Relaxed structures from a DFT study of the aqueous cleavage of the Si-O bond of Si(OH)3-OSi(OH)3 (a cluster model of SiO2) by acid hydrolysis with H3O⁺; 4 further explicit waters

They can include metastable forms and fragments. Learned potentials proposed many of the starting structures.

The reactants' complex (17 H, 12 O and 2 Si atoms, charge +1, singlet), relaxed in B3LYP-D4 in a continuum of water:
31
pbc="F F F"
O 0.451 -2.099 -2.158
Si -0.165 -2.048 -0.659
O -1.495 -1.09 -0.668
O -0.514 -3.566 -0.161
O 0.931 -1.479 0.401
Si 1.351 -0.688 1.749
O 2.547 -1.436 2.565
O 1.857 0.782 1.18
O 0.143 -0.574 2.819
O 2.047 -0.03 -2.981
O -1.222 1.579 -1.345
O -2.275 -0.13 1.719
O -2.354 2.513 0.999
O 1.253 1.733 -1.196
H 1.004 -1.352 -2.49
H -1.888 -0.836 0.21
H -1.206 -4.066 -0.619
H 3.423 -1.509 2.158
H 2.183 1.449 1.804
H -0.775 -0.389 2.487
H 1.608 1.085 -1.883
H 1.904 0.265 -3.896
H 2.988 -0.267 -2.93
H -1.382 0.613 -1.226
H -1.627 1.994 -0.546
H -2.399 0.835 1.543
H -3.066 -0.428 2.195
H -3.213 2.96 0.927
H -1.808 3.1 1.546
H 0.185 1.696 -1.254
H 1.515 1.384 -0.289

The products' complex (17 H, 12 O and 2 Si atoms, charge +1, singlet), relaxed in B3LYP-D4 in a continuum of water:
31
pbc="F F F"
O -1.083 -2.77 -2.725
Si -0.604 -1.398 -1.983
O -1.89 -0.457 -1.544
O 0.354 -0.658 -3.062
O 0.136 -1.742 -0.568
Si -1.52 0.121 2.077
O -0.407 0.708 3.102
O -2.938 0.361 2.854
O -1.338 -1.462 1.726
O 2.169 -0.216 0.287
O -1.44 0.992 0.67
O 0.823 1.916 -0.184
O 2.105 -0.358 2.98
O 0.608 2.06 -2.779
H -1.591 -3.427 -2.226
H -2.533 -0.18 -2.216
H 0.466 0.321 -3.009
H 0.509 0.341 3.078
H -3.763 0.153 2.391
H -0.799 -1.683 0.929
H 3.06 -0.315 -0.086
H 0.945 -1.229 -0.298
H 2.253 -0.311 1.272
H -1.745 0.535 -0.156
H -0.088 1.632 0.174
H 1.437 1.112 -0.021
H 0.734 2.025 -1.189
H 2.783 0.153 3.451
H 2.148 -1.251 3.362
H -0.167 2.556 -3.091
H 1.373 2.472 -3.215

An intermediate (17 H, 12 O and 2 Si atoms, charge +1, singlet), relaxed in B3LYP-D4 in a continuum of water:
31
pbc="F F F"
O 1.953 1.904 0.096
Si 0.472 1.612 -0.526
O 0.342 2.39 -1.964
O -0.722 2.136 0.457
O 0.301 0.037 -0.857
Si -0.492 -1.392 -0.781
O -0.852 -2.206 -2.168
O -1.228 -1.754 0.673
O 0.969 -2.302 -0.512
O -0.865 0.334 2.498
O -2.235 -0.404 -1.103
O 2.725 -1.615 1.05
O 1.858 0.368 2.435
O -2.015 1.317 -3.08
H 2.111 1.497 0.976
H 0.484 3.348 -2.01
H -2.607 0.043 -0.326
H -1.72 -2.045 -2.564
H -0.758 -2.424 1.193
H 0.922 -3.264 -0.613
H -1.157 -0.452 1.984
H -0.878 1.611 1.279
H -1.433 0.382 3.282
H -2.221 0.271 -1.852
H 3.483 -1.28 0.539
H 2.381 -0.839 1.629
H 1.943 -1.919 0.346
H 2.305 0.524 3.281
H 0.886 0.322 2.628
H -2.736 1.962 -3.142
H -1.217 1.84 -2.849

An intermediate (17 H, 12 O and 2 Si atoms, charge +1, singlet), relaxed in B3LYP-D4 in a continuum of water:
31
pbc="F F F"
O 0.239 -2.545 -1.865
Si 1.033 -1.791 -0.664
O 0.845 -2.537 0.76
O 2.621 -1.726 -1.021
O 0.472 -0.213 -0.523
Si -1.275 0.432 -0.258
O -2.996 1.132 -0.042
O -1.034 0.711 1.337
O -1.825 -1.053 -0.749
O -4.596 1.328 -2.04
O 0.972 -0.623 2.644
O 3.398 0.535 2.079
O -1.049 1.617 -1.384
O 2.158 1.538 -0.105
H -0.72 -2.36 -1.848
H 0.9 -1.954 1.563
H 2.905 -1.41 -1.892
H -3.629 1.214 -0.841
H -0.274 0.274 1.79
H -2.78 -1.211 -0.732
H 0.828 -0.788 3.588
H -4.46 2.152 -2.536
H -4.439 0.619 -2.686
H -3.504 0.86 0.74
H 1.862 -0.204 2.566
H 4.082 -0.124 1.88
H 3.811 1.152 2.706
H -0.248 1.552 -1.924
H 1.228 0.544 -0.367
H 2.776 1.647 -0.845
H 2.701 1.233 0.668

An intermediate (17 H, 12 O and 2 Si atoms, charge +1, singlet), relaxed in B3LYP-D4 in a continuum of water:
31
pbc="F F F"
O -0.125 0.755 -2.181
Si -0.422 1.55 -0.777
O -2.033 1.494 -0.511
O 0.022 3.115 -0.826
O 0.23 0.736 0.504
Si 2.122 0.058 0.629
O 2.273 1.012 -0.733
O 3.681 -0.624 0.667
O 2.1 0.834 2.097
O -0.995 -2.272 -0.096
O -1.09 0.26 2.627
O 1.364 -1.438 0.517
O -1.199 -1.761 -2.579
O -2.893 -0.764 0.848
H 0.82 0.661 -2.392
H -2.637 2.072 -1.001
H 0.956 3.324 -0.981
H 3.114 0.935 -1.206
H 4.426 -0.013 0.745
H 2.88 0.657 2.642
H -1.064 -2.132 -1.118
H -1.909 -0.13 2.248
H -0.091 -1.897 0.193
H -1.374 1.058 3.1
H -0.312 0.593 1.37
H -1.742 -1.717 0.316
H 1.977 -2.189 0.551
H -0.624 -2.289 -3.155
H -0.817 -0.852 -2.581
H -2.833 0.047 0.294
H -3.806 -1.084 0.789
